Relaxed structures from a DFT study of an adlayer of Cp on Si-terminated C49-TiSi2(021) (axes a < c < b)

They can include metastable forms and reference structures, such as a clean host or a free molecule. Learned potentials proposed many of the starting structures, and made any amorphous part.

A slab (84 Si and 42 Ti atoms), relaxed in rev-vdW-DF2 with the first 70 atoms held:
126
Lattice="14.5656 0 0 -6.4782 13.0456 0 0 0 27.5" pbc="T T F"
Si 7.088 1.365 6
Si 4.082 3.228 6
Si 1.076 5.092 6
Si -1.93 6.956 6
Si 9.629 8.819 6
Si 6.623 10.683 6
Si 3.616 12.547 6
Si 0.186 0.299 6.371
Si 11.745 2.163 6.371
Si 8.739 4.027 6.371
Si 5.732 5.89 6.371
Si 2.726 7.754 6.371
Si -0.28 9.618 6.371
Si -3.286 11.481 6.371
Ti 4.557 0.638 7.026
Ti 1.551 2.502 7.026
Ti -1.455 4.365 7.026
Ti 10.104 6.229 7.026
Ti 7.098 8.092 7.026
Ti 4.091 9.956 7.026
Ti 1.085 11.82 7.026
Ti 9.312 1.595 7.299
Ti 6.306 3.459 7.299
Ti 3.3 5.322 7.299
Ti 0.293 7.186 7.299
Ti -2.713 9.05 7.299
Ti 8.846 10.913 7.299
Ti 5.84 12.777 7.299
Si 2.124 0.07 7.954
Si -0.882 1.933 7.954
Si 10.677 3.797 7.954
Si 7.671 5.661 7.954
Si 4.665 7.524 7.954
Si 1.658 9.388 7.954
Si -1.348 11.252 7.954
Si 6.78 0.868 8.325
Si 3.774 2.732 8.325
Si 0.768 4.595 8.325
Si -2.238 6.459 8.325
Si 9.321 8.323 8.325
Si 6.315 10.186 8.325
Si 3.309 12.05 8.325
Si 10.971 0.914 9.162
Si 7.964 2.778 9.162
Si 4.958 4.641 9.162
Si 1.952 6.505 9.162
Si -1.054 8.369 9.162
Si -4.061 10.232 9.162
Si 7.499 12.096 9.162
Si 1.062 1.712 9.533
Si 12.621 3.576 9.533
Si 9.615 5.44 9.533
Si 6.608 7.303 9.533
Si 3.602 9.167 9.533
Si 0.596 11.031 9.533
Si -2.41 12.894 9.533
Ti 8.439 0.187 10.188
Ti 5.433 2.051 10.188
Ti 2.427 3.915 10.188
Ti -0.579 5.778 10.188
Ti -3.586 7.642 10.188
Ti 7.974 9.506 10.188
Ti 4.967 11.369 10.188
Ti 13.194 1.145 10.46
Ti 10.188 3.008 10.46
Ti 7.182 4.872 10.46
Ti 4.176 6.736 10.46
Ti 1.169 8.599 10.46
Ti -1.837 10.463 10.46
Ti -4.843 12.326 10.46
Si 2.996 1.476 11.139
Si -0.01 3.34 11.139
Si 11.549 5.203 11.139
Si 8.543 7.067 11.139
Si 5.537 8.931 11.138
Si 2.53 10.794 11.139
Si -0.476 12.658 11.139
Si 10.633 0.37 11.521
Si 7.626 2.233 11.521
Si 4.62 4.096 11.521
Si 1.614 5.96 11.521
Si -1.392 7.824 11.521
Si -4.398 9.688 11.521
Si 7.161 11.551 11.521
Si 0.258 0.415 12.321
Si 11.817 2.279 12.322
Si 8.81 4.143 12.321
Si 5.804 6.006 12.321
Si 2.798 7.87 12.321
Si -0.208 9.734 12.322
Si -3.214 11.598 12.321
Si 4.967 1.299 12.812
Si 1.961 3.162 12.812
Si -1.046 5.026 12.812
Si 10.514 6.89 12.812
Si 7.507 8.753 12.812
Si 4.501 10.618 12.812
Si 1.495 12.481 12.812
Ti 9.351 1.658 13.338
Ti 6.345 3.521 13.339
Ti 3.338 5.385 13.339
Ti 0.332 7.249 13.339
Ti -2.674 9.113 13.339
Ti 8.885 10.976 13.339
Ti 5.879 12.84 13.338
Ti 2.499 0.674 13.608
Ti -0.507 2.538 13.608
Ti 11.052 4.402 13.608
Ti 8.046 6.266 13.607
Ti 5.04 8.129 13.608
Ti 2.034 9.993 13.608
Ti -0.973 11.857 13.608
Si 6.847 0.975 14.362
Si 3.84 2.838 14.362
Si 0.834 4.702 14.363
Si -2.172 6.566 14.363
Si 9.387 8.429 14.362
Si 6.381 10.293 14.362
Si 3.376 12.158 14.362
Si 0.122 0.196 14.638
Si 11.681 2.061 14.638
Si 8.675 3.924 14.638
Si 5.669 5.788 14.638
Si 2.663 7.651 14.638
Si -0.344 9.515 14.639
Si -3.35 11.379 14.638
